Relaxed point defects in Sr2AlNbO6 (Fm-3m)

Each is one defect in a periodic cell, named by the atoms that it adds and removes. Nearby atoms may have rearranged, and its site needn't be the most stable one. Unless it was free, the lattice is the bulk crystal's, which may come from another functional.

One interstitial Co atom (Al6CoNb6O36Sr12, charge +3, atomic moments summing to 1.9 μB), loosely relaxed in r2SCAN:
61
Lattice="7.7878 3.8939 -3.8939 3.8939 -7.7878 -3.8939 -3.8939 -3.8939 -7.7878" pbc="T T T"
Sr 5.875 -5.799 -13.667
O 7.828 -5.773 -11.78
O 5.882 -3.857 -11.773
O 3.894 -1.873 -11.755
Al 3.905 -7.773 -11.684
O 5.813 -7.798 -11.731
O 3.877 -5.865 -11.739
Nb 3.858 -3.831 -11.724
Al 3.912 -0.006 -11.667
O 1.996 -7.748 -11.637
Sr 5.863 -5.816 -10.302
O 3.92 -7.736 -9.753
Sr 1.959 -5.807 -9.779
O -0.02 -3.886 -9.758
O 7.746 -3.933 -9.775
Sr 5.83 -1.937 -9.789
O 3.866 -0.057 -9.795
Sr 1.933 -9.749 -9.705
O 0.047 -7.702 -9.681
O 3.935 -3.872 -9.718
Sr 1.956 -1.952 -9.698
Nb 3.808 -7.865 -7.784
Al 0.003 -7.752 -7.809
O 1.911 -7.732 -7.75
O 7.652 -5.899 -7.773
O 4.043 -5.755 -7.809
Co 5.848 -5.829 -7.791
O 5.787 -4.028 -7.779
Nb 0.055 -3.926 -7.752
O 2.041 -3.92 -7.804
O 9.79 -3.924 -7.832
Al 3.881 -3.843 -7.797
Nb 7.893 -3.79 -7.797
O 3.972 -2.005 -7.762
O 7.749 -1.896 -7.812
Nb 3.95 -0.029 -7.825
O 5.915 0.047 -7.846
O 0.023 -5.884 -7.722
O -1.968 -3.902 -7.703
O 0.038 -1.892 -7.735
O 3.901 -3.906 -5.87
Sr 1.961 -1.923 -5.883
O 7.729 0.016 -5.916
Sr 5.8 1.913 -5.858
O 3.955 -7.72 -5.806
Sr 2.011 -5.779 -5.829
O 0.08 -3.882 -5.773
O 7.781 -3.918 -5.827
Sr 5.847 -1.941 -5.806
O 3.908 0.042 -5.819
Sr 5.842 -5.833 -5.278
Al 0.01 -3.88 -3.897
Nb 3.86 -3.837 -3.864
O 0.057 -1.971 -3.876
O 3.838 -1.86 -3.926
Al 3.927 -0.022 -3.891
O 5.767 0.057 -3.884
O 2.019 0.156 -3.909
O 3.874 -5.88 -3.803
O 1.894 -3.911 -3.842
Sr 1.977 -1.925 -1.899

One interstitial Co atom (Al6CoNb6O36Sr12, charge +1), loosely relaxed in r2SCAN:
61
Lattice="7.7878 3.8939 -3.8939 3.8939 -7.7878 -3.8939 -3.8939 -3.8939 -7.7878" pbc="T T T"
Sr 5.798 -5.87 -13.684
O 7.803 -5.802 -11.79
O 5.859 -3.877 -11.772
O 3.853 -1.899 -11.764
Al 3.877 -7.8 -11.682
O 5.785 -7.82 -11.716
O 3.864 -5.893 -11.722
Nb 3.84 -3.867 -11.717
Al 3.857 -0.025 -11.659
O 1.971 -7.773 -11.65
Sr 5.839 -5.847 -10.21
O 3.886 -7.777 -9.775
O 7.723 -3.972 -9.799
O 3.831 -0.102 -9.793
Sr 1.949 -9.737 -9.687
O 0.043 -7.704 -9.668
Sr 1.961 -5.842 -9.749
O -0.034 -3.943 -9.741
O 3.897 -3.864 -9.721
Sr 1.908 -1.966 -9.717
Sr 5.823 -1.981 -9.747
O 5.889 0.012 -7.864
Al -0.002 -7.784 -7.803
Nb 3.886 -7.789 -7.779
O 7.789 -5.95 -7.75
O 3.957 -5.755 -7.824
Co 5.884 -5.794 -7.781
O 2.003 -3.926 -7.804
Al 3.855 -3.878 -7.783
O 5.732 -3.894 -7.765
Nb 7.754 -3.923 -7.795
O 9.747 -3.912 -7.822
O 7.754 -1.932 -7.815
Nb 3.916 -0.048 -7.818
Al 7.776 -0.016 -7.783
O 1.917 -7.764 -7.744
O 0 -5.911 -7.698
O -1.996 -3.935 -7.691
Nb 0.024 -3.946 -7.745
O 3.895 -2.02 -7.74
O 0.001 -1.919 -7.748
Sr 1.925 -1.931 -5.855
O 7.689 -0.016 -5.912
Sr 5.792 1.937 -5.856
O 3.933 -7.728 -5.777
Sr 1.95 -5.859 -5.797
O 0.071 -3.887 -5.761
O 3.841 -3.932 -5.848
O 7.761 -3.935 -5.797
Sr 5.839 -1.982 -5.827
O 3.914 0.014 -5.825
Sr 5.797 -5.872 -5.359
Nb 3.842 -3.866 -3.856
O 0.029 -1.969 -3.857
O 3.832 -1.89 -3.93
Al 3.903 -0.038 -3.892
O 5.758 -0.025 -3.87
O 2.024 0.07 -3.911
O 3.861 -5.895 -3.773
O 1.874 -3.919 -3.808
Sr 1.941 -1.938 -1.918

One interstitial Co atom (Al6CoNb6O36Sr12, charge -1), loosely relaxed in r2SCAN:
61
Lattice="7.7878 3.8939 -3.8939 3.8939 -7.7878 -3.8939 -3.8939 -3.8939 -7.7878" pbc="T T T"
Al 7.755 -7.79 -15.551
Sr 5.78 -5.902 -13.728
O 4.004 -5.891 -11.818
O 7.705 -5.804 -11.813
O 3.756 -1.895 -11.769
O 5.808 -7.907 -11.712
Al 3.893 -7.78 -11.679
Nb 3.872 -3.865 -11.733
O 5.883 -3.762 -11.708
O 1.981 -7.68 -11.629
Sr 5.831 -5.793 -10.185
O 3.965 -7.642 -9.785
O 7.754 -3.951 -9.811
O 0.068 -3.918 -9.755
O 3.892 -0.119 -9.79
O -0.023 -7.684 -9.668
Sr 1.924 -5.864 -9.744
O 3.846 -3.881 -9.733
Sr 5.856 -1.967 -9.73
Sr 1.951 -1.932 -9.734
Sr 2.02 -9.655 -9.606
O 1.913 -7.887 -7.796
Al 0.04 -7.765 -7.809
Nb 4.027 -7.532 -7.779
Co 6.213 -5.963 -7.787
O 8.137 -6.019 -7.81
O 3.313 -5.663 -7.771
O 5.652 -4.117 -7.794
O -1.998 -3.995 -7.777
Nb 7.702 -4.042 -7.798
Nb 0.021 -3.894 -7.756
Al 3.805 -3.9 -7.774
O 9.766 -3.785 -7.789
O 1.953 -3.569 -7.751
O 4.071 -2.015 -7.77
O 7.604 -1.941 -7.783
Nb 3.935 -0.038 -7.81
O 5.897 0.14 -7.814
O 0.118 -5.863 -7.72
O -0.138 -1.873 -7.668
Sr 5.876 -2.006 -5.862
O 7.769 0.034 -5.924
Sr 5.896 2.038 -5.948
O 3.934 -7.674 -5.773
Sr 1.879 -5.895 -5.771
O 7.748 -3.99 -5.783
O 0.009 -3.915 -5.767
O 3.866 -3.918 -5.836
Sr 1.891 -1.892 -5.801
O 3.925 -0.029 -5.828
Sr 5.771 -5.794 -5.391
O 1.872 -4.01 -3.866
Al -0.012 -3.871 -3.897
Nb 3.837 -3.879 -3.852
O 0.136 -1.934 -3.898
O 3.805 -1.922 -3.916
O 5.831 -0.242 -3.932
Al 4.01 -0.092 -3.911
O 2.129 -0.02 -3.87
O 3.953 -5.884 -3.72
Sr 1.915 -1.89 -1.966

One interstitial Co atom (Al6CoNb6O36Sr12, atomic moments summing to 1 μB), loosely relaxed in r2SCAN:
61
Lattice="7.7878 3.8939 -3.8939 3.8939 -7.7878 -3.8939 -3.8939 -3.8939 -7.7878" pbc="T T T"
Al 7.747 -7.806 -15.551
Sr 5.787 -5.88 -13.714
O 5.793 -7.827 -11.758
O 7.771 -5.79 -11.8
Al 3.89 -7.789 -11.688
O 3.92 -5.886 -11.745
Nb 3.855 -3.864 -11.718
O 5.876 -3.82 -11.697
O 3.802 -1.898 -11.743
O 1.986 -7.741 -11.603
Sr 5.851 -5.842 -10.203
O 3.962 -7.743 -9.785
O 0.048 -3.935 -9.75
O 7.81 -3.945 -9.814
O 3.922 -0.086 -9.789
Sr 1.961 -9.731 -9.672
O -0.018 -7.698 -9.674
Sr 1.969 -5.841 -9.737
O 3.831 -3.875 -9.719
Sr 5.844 -1.973 -9.738
Sr 1.925 -1.936 -9.731
Al 0.015 -7.778 -7.807
O 1.932 -7.819 -7.822
Nb 3.926 -7.75 -7.783
O 8 -5.979 -7.767
O 3.846 -5.747 -7.809
Co 6.047 -5.691 -7.794
O -1.995 -3.975 -7.776
Nb 7.718 -3.969 -7.793
Nb 0.025 -3.933 -7.755
Al 3.85 -3.872 -7.782
O 5.704 -3.782 -7.837
O 9.769 -3.842 -7.762
O 7.735 -1.905 -7.8
Nb 3.921 -0.033 -7.815
Al 7.784 -0.013 -7.788
O 5.893 0.057 -7.779
O 0.07 -5.899 -7.717
O 1.992 -3.843 -7.736
O 3.887 -1.993 -7.748
O -0.03 -1.907 -7.73
O 3.909 -3.921 -5.852
Sr 5.867 -1.987 -5.856
O 7.79 0.025 -5.913
Sr 5.816 1.967 -5.862
O 3.887 -7.735 -5.778
Sr 1.939 -5.88 -5.783
O -0.012 -3.89 -5.77
O 7.726 -3.935 -5.781
Sr 1.929 -1.928 -5.849
O 3.857 0.015 -5.823
Sr 5.803 -5.851 -5.382
O 1.886 -3.938 -3.893
Nb 3.855 -3.863 -3.863
O 0.069 -1.959 -3.887
O 3.819 -1.896 -3.931
O 5.793 -0.132 -3.948
Al 3.93 -0.042 -3.897
O 3.913 -5.886 -3.771
O 2.043 0.052 -3.84
Sr 1.942 -1.931 -1.929

One interstitial Co atom (Al6CoNb6O36Sr12, charge +2, atomic moments summing to 1 μB), relaxed in r2SCAN:
61
Lattice="7.7878 3.8939 -3.8939 3.8939 -7.7878 -3.8939 -3.8939 -3.8939 -7.7878" pbc="T T T"
Sr 5.864 -5.815 -13.667
O 7.825 -5.777 -11.779
O 5.886 -3.848 -11.773
Al 3.904 -7.773 -11.684
O 5.812 -7.804 -11.727
O 3.889 -5.868 -11.743
Nb 3.866 -3.84 -11.724
O 3.879 -1.877 -11.747
Al 3.903 -0.005 -11.666
O 1.996 -7.742 -11.643
Sr 5.862 -5.815 -10.275
O 3.924 -7.744 -9.767
Sr 1.984 -5.812 -9.767
O -0.006 -3.899 -9.75
O 7.751 -3.928 -9.79
Sr 5.849 -1.954 -9.773
O 3.863 -0.064 -9.799
Sr 1.944 -9.732 -9.704
O 0.05 -7.695 -9.677
O 3.92 -3.859 -9.726
Sr 1.93 -1.946 -9.709
O 5.914 0.044 -7.855
Al 0.011 -7.754 -7.81
O 1.92 -7.756 -7.755
Nb 3.847 -7.806 -7.783
O 7.752 -5.905 -7.777
Co 5.85 -5.828 -7.791
O 3.947 -5.749 -7.805
O 5.771 -3.996 -7.78
Nb 0.048 -3.919 -7.751
O 2.03 -3.885 -7.802
Al 3.878 -3.856 -7.793
O 9.782 -3.899 -7.827
Nb 7.855 -3.848 -7.799
O 3.967 -2.004 -7.771
O 7.751 -1.909 -7.804
Nb 3.943 -0.029 -7.826
O 0.036 -5.882 -7.729
O -1.972 -3.911 -7.703
O 0.025 -1.89 -7.732
O 3.889 -3.895 -5.858
Sr 1.956 -1.912 -5.868
O 7.726 0.015 -5.919
Sr 5.806 1.93 -5.863
O 3.951 -7.724 -5.792
Sr 2.002 -5.796 -5.826
O 0.082 -3.881 -5.769
O 7.779 -3.909 -5.815
Sr 5.852 -1.952 -5.819
O 3.919 0.03 -5.83
Sr 5.841 -5.837 -5.307
Al 0.01 -3.88 -3.897
Nb 3.865 -3.835 -3.862
O 0.056 -1.957 -3.884
O 3.842 -1.861 -3.916
Al 3.931 -0.008 -3.894
O 5.779 0.023 -3.885
O 2.037 0.129 -3.908
O 3.877 -5.876 -3.804
O 1.894 -3.91 -3.833
Sr 1.959 -1.912 -1.915

One interstitial Co atom (Al6CoNb6O36Sr12, charge +4, atomic moments summing to 2.8 μB), loosely relaxed in r2SCAN:
61
Lattice="7.7878 3.8939 -3.8939 3.8939 -7.7878 -3.8939 -3.8939 -3.8939 -7.7878" pbc="T T T"
Sr 5.882 -5.796 -13.655
O 7.829 -5.772 -11.77
O 5.885 -3.853 -11.763
Al 3.904 -7.774 -11.684
O 5.816 -7.8 -11.734
O 3.876 -5.864 -11.743
Nb 3.867 -3.835 -11.718
O 3.891 -1.877 -11.74
O 1.992 -7.748 -11.635
Sr 5.856 -5.816 -10.299
O 3.925 -7.729 -9.753
Sr 1.956 -5.808 -9.784
O -0.018 -3.877 -9.772
O 7.757 -3.922 -9.766
Sr 5.833 -1.942 -9.794
O 3.887 -0.049 -9.793
Sr 1.926 -9.752 -9.713
O 0.028 -7.71 -9.683
O 3.932 -3.881 -9.704
Sr 1.958 -1.951 -9.693
Nb 3.792 -7.883 -7.788
Al -0.002 -7.751 -7.804
O 1.906 -7.729 -7.77
O 7.63 -5.893 -7.779
O 4.072 -5.76 -7.804
Co 5.851 -5.826 -7.791
O 5.793 -4.049 -7.778
Al -3.872 -3.902 -7.778
Nb 0.047 -3.925 -7.757
O 2.037 -3.929 -7.795
O 9.796 -3.924 -7.812
Al 3.867 -3.827 -7.798
Nb 7.91 -3.77 -7.793
O 3.978 -1.999 -7.759
O 7.745 -1.889 -7.801
Nb 3.942 -0.022 -7.828
O 5.915 0.051 -7.818
O 0.023 -5.882 -7.737
O -1.971 -3.906 -7.712
O 0.037 -1.895 -7.732
O 3.903 -3.912 -5.884
Sr 1.953 -1.921 -5.887
O 7.751 0.027 -5.916
Sr 5.8 1.923 -5.854
O 3.945 -7.73 -5.816
Sr 2.009 -5.789 -5.836
O 0.057 -3.893 -5.772
O 7.777 -3.925 -5.828
Sr 5.855 -1.945 -5.8
O 3.905 0.047 -5.804
Sr 5.846 -5.838 -5.285
Al 0.01 -3.88 -3.897
O 1.893 -3.918 -3.87
Nb 3.866 -3.842 -3.86
O 0.064 -1.976 -3.888
O 3.829 -1.866 -3.929
Al 3.941 -0.038 -3.89
O 5.771 0.064 -3.894
O 2.015 0.185 -3.91
O 3.872 -5.881 -3.811
Sr 1.975 -1.923 -1.894
